Relaxed surfaces of FeTa5Mo4 (R-3m)

Miller indices refer to the conventional cell with roughly a = 4.5 Å, c = 27.6 Å. A slab's termination, or an adsorbate's site, needn't be the most stable one. Unless it was free, the lattice is the bulk crystal's, which may come from another functional.

A (11-20) slab with H added as an adsorbate (4 Fe, 1 H, 16 Mo and 20 Ta atoms, net moment 0.3 μB), relaxed in r2SCAN with the first 20 atoms held:
41
Lattice="7.808 0 0 2.6045 9.2005 0 0 0 21.6668" pbc="T T F"
Mo 1.325 1.803 6.219
Mo 6.513 3.674 6.198
Mo 3.899 5.527 6.198
Mo 9.087 7.398 6.219
Fe 3.904 0 6.312
Ta 6.539 0.909 6.3
Ta 3.93 2.746 6.283
Ta 1.302 4.6 6.279
Ta 6.483 6.454 6.283
Ta 3.873 8.292 6.3
Ta 2.597 0.905 8.446
Ta 7.821 2.72 8.438
Mo 2.614 3.669 8.447
Ta 5.206 4.6 8.444
Mo 7.798 5.531 8.447
Ta 2.592 6.48 8.438
Ta 7.816 8.295 8.446
Fe 0 0 8.458
Mo 5.225 1.81 8.452
Mo 5.187 7.39 8.452
Ta 6.494 0.909 10.723
Mo 1.319 1.81 10.727
Ta 3.917 2.722 10.733
Mo 6.51 3.669 10.717
Ta 1.303 4.599 10.728
Mo 3.898 5.537 10.719
Ta 6.495 6.476 10.726
Mo 9.092 7.389 10.717
Ta 3.913 8.294 10.718
Fe 6.506 9.192 10.698
Ta 2.619 0.904 12.879
Ta 7.815 2.741 12.912
Ta 5.211 4.6 12.888
Ta 2.588 6.455 12.889
Ta 7.769 8.279 12.862
Fe 10.389 9.183 12.858
Mo 5.227 1.812 12.955
Mo 2.606 3.677 12.966
Mo 7.813 5.526 12.973
Mo 5.183 7.391 12.959
H 1.714 2.339 14.039

A (11-20) slab with H added as an adsorbate (4 Fe, 1 H, 16 Mo and 20 Ta atoms, net moment 0.5 μB), relaxed in r2SCAN with the first 20 atoms held:
41
Lattice="7.808 0 0 2.6045 9.2005 0 0 0 21.6668" pbc="T T F"
Mo 1.325 1.803 6.219
Mo 6.513 3.674 6.198
Mo 3.899 5.527 6.198
Mo 9.087 7.398 6.219
Fe 3.904 0 6.312
Ta 6.539 0.909 6.3
Ta 3.93 2.746 6.283
Ta 1.302 4.6 6.279
Ta 6.483 6.454 6.283
Ta 3.873 8.292 6.3
Ta 2.597 0.905 8.446
Ta 7.821 2.72 8.438
Mo 2.614 3.669 8.447
Ta 5.206 4.6 8.444
Mo 7.798 5.531 8.447
Ta 2.592 6.48 8.438
Ta 7.816 8.295 8.446
Fe 0 0 8.458
Mo 5.225 1.81 8.452
Mo 5.187 7.39 8.452
Fe 3.908 -0.001 10.708
Ta 6.502 0.905 10.712
Mo 1.323 1.81 10.71
Ta 3.919 2.717 10.73
Mo 6.514 3.668 10.718
Ta 9.106 4.596 10.725
Mo 3.893 5.529 10.73
Ta 6.5 6.485 10.727
Mo 9.093 7.39 10.713
Ta 3.918 8.297 10.715
Fe 0.015 0.009 12.848
Ta 2.635 0.909 12.876
Mo 5.232 1.81 12.948
Ta 7.814 2.743 12.884
Ta 5.189 4.599 12.912
Ta 2.581 6.438 12.904
Mo 5.215 7.418 12.926
Ta 7.818 8.294 12.867
Mo 2.575 3.633 12.963
Mo 7.809 5.532 12.969
H 4.292 6.12 14.015

A (11-20) slab with H added as an adsorbate (4 Fe, 1 H, 16 Mo and 20 Ta atoms), relaxed in r2SCAN with the first 20 atoms held:
41
Lattice="7.808 0 0 2.6045 9.2005 0 0 0 21.6668" pbc="T T F"
Mo 1.325 1.803 6.219
Mo 6.513 3.674 6.198
Mo 3.899 5.527 6.198
Mo 9.087 7.398 6.219
Fe 3.904 0 6.312
Ta 6.539 0.909 6.3
Ta 3.93 2.746 6.283
Ta 1.302 4.6 6.279
Ta 6.483 6.454 6.283
Ta 3.873 8.292 6.3
Ta 2.597 0.905 8.446
Ta 7.821 2.72 8.438
Mo 2.614 3.669 8.447
Ta 5.206 4.6 8.444
Mo 7.798 5.531 8.447
Ta 2.592 6.48 8.438
Ta 7.816 8.295 8.446
Fe 0 0 8.458
Mo 5.225 1.81 8.452
Mo 5.187 7.39 8.452
Ta 6.497 0.907 10.722
Mo 1.321 1.812 10.717
Ta 3.92 2.719 10.733
Mo 6.518 3.671 10.717
Ta 9.108 4.603 10.726
Mo 3.894 5.527 10.717
Ta 6.497 6.479 10.727
Mo 9.091 7.393 10.722
Ta 3.911 8.293 10.715
Fe 6.502 9.198 10.7
Ta 2.603 0.911 12.876
Ta 7.84 2.744 12.902
Ta 5.217 4.601 12.891
Ta 2.588 6.448 12.882
Mo 5.174 7.379 12.948
Ta 7.753 8.296 12.854
Fe 10.392 9.193 12.865
Mo 5.212 1.798 12.955
Mo 2.628 3.699 12.968
Mo 7.805 5.523 12.981
H 0.859 1.151 13.894

A (11-20) slab with N added as an adsorbate (4 Fe, 16 Mo, 1 N and 20 Ta atoms, net moment 0.4 μB), relaxed in r2SCAN with the first 20 atoms held:
41
Lattice="7.808 0 0 2.6045 9.2005 0 0 0 21.6668" pbc="T T F"
Mo 1.325 1.803 6.219
Mo 6.513 3.674 6.198
Mo 3.899 5.527 6.198
Mo 9.087 7.398 6.219
Fe 3.904 0 6.312
Ta 6.539 0.909 6.3
Ta 3.93 2.746 6.283
Ta 1.302 4.6 6.279
Ta 6.483 6.454 6.283
Ta 3.873 8.292 6.3
Ta 2.597 0.905 8.446
Ta 7.821 2.72 8.438
Mo 2.614 3.669 8.447
Ta 5.206 4.6 8.444
Mo 7.798 5.531 8.447
Ta 2.592 6.48 8.438
Ta 7.816 8.295 8.446
Fe 0 0 8.458
Mo 5.225 1.81 8.452
Mo 5.187 7.39 8.452
Ta 6.483 0.932 10.678
Mo 1.319 1.803 10.718
Ta 3.891 2.714 10.738
Mo 6.519 3.66 10.722
Ta 1.314 4.604 10.735
Mo 3.905 5.524 10.746
Ta 6.528 6.44 10.7
Mo 9.108 7.396 10.722
Ta 3.922 8.285 10.73
Fe 6.505 9.189 10.72
Fe 7.596 0.154 12.796
Ta 2.551 0.843 12.886
Ta 7.82 2.76 12.899
Ta 5.17 4.488 12.924
Ta 2.644 6.533 12.904
Ta 7.818 8.327 12.862
Mo 5.196 1.835 12.951
Mo 2.557 3.674 13.01
Mo 7.818 5.512 13.008
Mo 5.467 7.143 13.01
N 3.88 8.322 13.167

A (11-20) slab with N added as an adsorbate (4 Fe, 16 Mo, 1 N and 20 Ta atoms, net moment 1 μB), relaxed in r2SCAN with the first 20 atoms held:
41
Lattice="7.808 0 0 2.6045 9.2005 0 0 0 21.6668" pbc="T T F"
Mo 1.325 1.803 6.219
Mo 6.513 3.674 6.198
Mo 3.899 5.527 6.198
Mo 9.087 7.398 6.219
Fe 3.904 0 6.312
Ta 6.539 0.909 6.3
Ta 3.93 2.746 6.283
Ta 1.302 4.6 6.279
Ta 6.483 6.454 6.283
Ta 3.873 8.292 6.3
Ta 2.597 0.905 8.446
Ta 7.821 2.72 8.438
Mo 2.614 3.669 8.447
Ta 5.206 4.6 8.444
Mo 7.798 5.531 8.447
Ta 2.592 6.48 8.438
Ta 7.816 8.295 8.446
Fe 0 0 8.458
Mo 5.225 1.81 8.452
Mo 5.187 7.39 8.452
Ta 6.507 0.918 10.724
Mo 1.332 1.808 10.72
Mo 6.513 3.672 10.701
Ta 1.307 4.603 10.735
Mo 3.897 5.534 10.721
Ta 6.496 6.472 10.718
Mo 9.098 7.388 10.7
Ta 3.928 8.295 10.716
Fe 6.515 9.178 10.687
Ta 3.925 2.717 10.752
Ta 7.762 8.28 12.838
Fe 10.36 9.152 12.838
Ta 2.632 0.891 12.94
Mo 5.234 1.813 12.937
Ta 5.262 4.613 12.897
Mo 7.837 5.54 12.946
Ta 2.597 6.501 12.895
Ta 7.843 2.741 12.957
Mo 2.675 3.767 13.028
Mo 5.19 7.355 12.966
N 1.677 2.261 13.987

A (11-20) slab (4 Fe, 16 Mo and 20 Ta atoms), relaxed in r2SCAN with the first 20 atoms held:
40
Lattice="7.808 0 0 2.6045 9.2005 0 0 0 21.6668" pbc="T T F"
Mo 1.325 1.803 6.219
Mo 6.513 3.674 6.198
Mo 3.899 5.527 6.198
Mo 9.087 7.398 6.219
Fe 3.904 0 6.312
Ta 6.539 0.909 6.3
Ta 3.93 2.746 6.283
Ta 1.302 4.6 6.279
Ta 6.483 6.454 6.283
Ta 3.873 8.292 6.3
Ta 2.597 0.905 8.446
Ta 7.821 2.72 8.438
Mo 2.614 3.669 8.447
Ta 5.206 4.6 8.444
Mo 7.798 5.531 8.447
Ta 2.592 6.48 8.438
Ta 7.816 8.295 8.446
Fe 0 0 8.458
Mo 5.225 1.81 8.452
Mo 5.187 7.39 8.452
Fe 3.902 0.001 10.705
Ta 6.496 0.908 10.722
Mo 1.318 1.812 10.717
Ta 3.916 2.72 10.728
Mo 6.514 3.672 10.719
Ta 9.106 4.602 10.721
Mo 3.891 5.531 10.72
Ta 6.492 6.48 10.728
Mo 9.088 7.392 10.715
Ta 3.911 8.296 10.718
Fe 7.802 0.002 12.861
Ta 2.626 0.912 12.869
Ta 7.824 2.749 12.886
Ta 5.2 4.598 12.888
Ta 2.576 6.46 12.886
Ta 7.773 8.29 12.868
Mo 5.224 1.804 12.954
Mo 2.602 3.673 12.969
Mo 7.798 5.53 12.972
Mo 5.176 7.399 12.952
